Relaxed structures from a DFT study of these cases:
- As in place of one Ru atom in the top plane of the Ru(0001) surface
- As in place of one Ru atom 2.1 Å below the Ru(0001) surface
- As in place of one Ru atom 4.2 Å below the Ru(0001) surface

They can include metastable forms, forms that only their symmetry keeps from distorting, and reference structures, such as a clean host or a free molecule. Many lattices were held, and may come from another functional. Learned potentials proposed many of the starting structures, and made any amorphous part.

A slab (1 As and 53 Ru atoms), relaxed in rev-vdW-DF2 with the first 18 atoms held:
54
Lattice="8.127 0 0 -4.0635 7.0382 0 0 0 24.2" pbc="T T F"
Ru 0 1.564 5.5
Ru 2.709 1.564 5.5
Ru 5.418 1.564 5.5
Ru -1.355 3.91 5.5
Ru 1.354 3.91 5.5
Ru 4.064 3.91 5.5
Ru -2.709 6.256 5.5
Ru 0 6.256 5.5
Ru 2.709 6.256 5.5
Ru 1.355 0.782 7.637
Ru 4.064 0.782 7.637
Ru 6.772 0.782 7.637
Ru 0 3.128 7.637
Ru 2.709 3.128 7.637
Ru 5.418 3.128 7.637
Ru -1.355 5.474 7.637
Ru 1.355 5.474 7.637
Ru 4.064 5.474 7.637
Ru 0 1.564 9.764
Ru 2.709 1.564 9.763
Ru 5.418 1.564 9.754
Ru -1.355 3.91 9.754
Ru 1.354 3.908 9.757
Ru 4.064 3.91 9.754
Ru -2.709 6.256 9.763
Ru -0.001 6.257 9.757
Ru 2.71 6.257 9.757
Ru 1.354 0.782 11.925
Ru 4.062 0.778 11.915
Ru 6.774 0.778 11.915
Ru 0.004 3.129 11.916
Ru 2.704 3.129 11.915
Ru 5.418 3.128 11.929
Ru -1.352 5.478 11.916
Ru 1.355 5.474 11.936
Ru 4.06 5.478 11.915
Ru 5.418 1.567 14.027
Ru -1.357 3.909 14.027
Ru 4.066 3.909 14.027
Ru 0.003 1.562 14.066
Ru 2.705 1.562 14.066
Ru 1.354 3.904 14.066
Ru -2.709 6.26 14.066
Ru -0.005 6.259 14.066
Ru 2.714 6.259 14.066
Ru 4.028 0.721 16.132
Ru 6.808 0.72 16.132
Ru 1.354 0.782 16.149
Ru 0.071 3.128 16.132
Ru 2.639 3.128 16.132
Ru -1.319 5.536 16.132
Ru 1.354 5.474 16.112
Ru 4.028 5.535 16.132
As 5.418 3.128 16.234

A slab (1 As and 53 Ru atoms), relaxed in rev-vdW-DF2 with the first 18 atoms held:
54
Lattice="8.127 0 0 -4.0635 7.0382 0 0 0 24.2" pbc="T T F"
Ru 0 1.564 5.5
Ru 2.709 1.564 5.5
Ru 5.418 1.564 5.5
Ru -1.355 3.91 5.5
Ru 1.354 3.91 5.5
Ru 4.064 3.91 5.5
Ru -2.709 6.256 5.5
Ru 0 6.256 5.5
Ru 2.709 6.256 5.5
Ru 1.355 0.782 7.637
Ru 4.064 0.782 7.637
Ru 6.772 0.782 7.637
Ru 0 3.128 7.637
Ru 2.709 3.128 7.637
Ru 5.418 3.128 7.637
Ru -1.355 5.474 7.637
Ru 1.355 5.474 7.637
Ru 4.064 5.474 7.637
Ru -2.709 6.256 9.745
Ru -0.001 1.565 9.752
Ru 2.71 1.565 9.752
Ru 5.418 1.564 9.785
Ru -1.355 3.909 9.752
Ru 1.354 3.91 9.758
Ru 4.063 3.909 9.752
Ru 0.001 6.257 9.752
Ru 2.708 6.257 9.752
Ru 1.354 0.777 11.912
Ru 4.056 0.778 11.924
Ru 6.781 0.778 11.924
Ru 0.003 3.13 11.907
Ru 2.706 3.13 11.907
Ru 5.418 3.138 11.924
Ru -1.359 5.477 11.912
Ru 1.355 5.471 11.907
Ru 4.068 5.477 11.912
As 5.418 1.565 14.042
Ru 0.052 1.576 14.059
Ru 2.657 1.576 14.059
Ru 1.354 3.911 14.067
Ru -1.319 3.95 14.059
Ru 4.027 3.95 14.06
Ru -0.016 6.206 14.059
Ru 2.725 6.206 14.059
Ru -2.709 6.257 14.065
Ru 1.354 0.801 16.13
Ru 4.051 0.776 16.093
Ru 6.784 0.776 16.092
Ru 0.016 3.138 16.125
Ru 2.693 3.138 16.126
Ru 5.418 3.144 16.093
Ru -1.339 5.466 16.13
Ru 1.354 5.457 16.125
Ru 4.047 5.466 16.13

A slab (1 As and 53 Ru atoms), relaxed in rev-vdW-DF2 with the first 18 atoms held:
54
Lattice="8.127 0 0 -4.0635 7.0382 0 0 0 24.2" pbc="T T F"
Ru 0 1.564 5.5
Ru 2.709 1.564 5.5
Ru 5.418 1.564 5.5
Ru -1.355 3.91 5.5
Ru 1.354 3.91 5.5
Ru 4.064 3.91 5.5
Ru -2.709 6.256 5.5
Ru 0 6.256 5.5
Ru 2.709 6.256 5.5
Ru 1.355 0.782 7.637
Ru 4.064 0.782 7.637
Ru 6.772 0.782 7.637
Ru 0 3.128 7.637
Ru 2.709 3.128 7.637
Ru 5.418 3.128 7.637
Ru -1.355 5.474 7.637
Ru 1.355 5.474 7.637
Ru 4.064 5.474 7.637
Ru 0.002 1.565 9.749
Ru 2.709 1.558 9.743
Ru 5.416 1.565 9.749
Ru 1.35 3.913 9.743
Ru 4.068 3.913 9.743
Ru 2.709 6.253 9.749
Ru -1.354 3.911 9.759
Ru -2.708 6.255 9.759
Ru -0.001 6.255 9.759
Ru 1.32 0.745 11.933
Ru 4.099 0.745 11.933
Ru 6.773 0.781 11.923
Ru -0.049 3.115 11.933
As 2.709 3.127 11.906
Ru 5.467 3.115 11.933
Ru -1.354 5.473 11.938
Ru 1.341 5.522 11.933
Ru 4.078 5.522 11.933
Ru -0.009 1.557 14.081
Ru 2.709 1.571 14.088
Ru 5.427 1.557 14.081
Ru -1.354 3.914 14.083
Ru 1.362 3.904 14.088
Ru 4.056 3.904 14.088
Ru -2.704 6.252 14.083
Ru -0.004 6.252 14.083
Ru 2.709 6.265 14.081
Ru 1.361 0.778 16.136
Ru 4.06 0.779 16.136
Ru 6.774 0.78 16.141
Ru 0.001 3.131 16.136
Ru 2.709 3.127 16.132
Ru 5.419 3.132 16.136
Ru -1.353 5.473 16.131
Ru 1.352 5.47 16.136
Ru 4.07 5.469 16.136
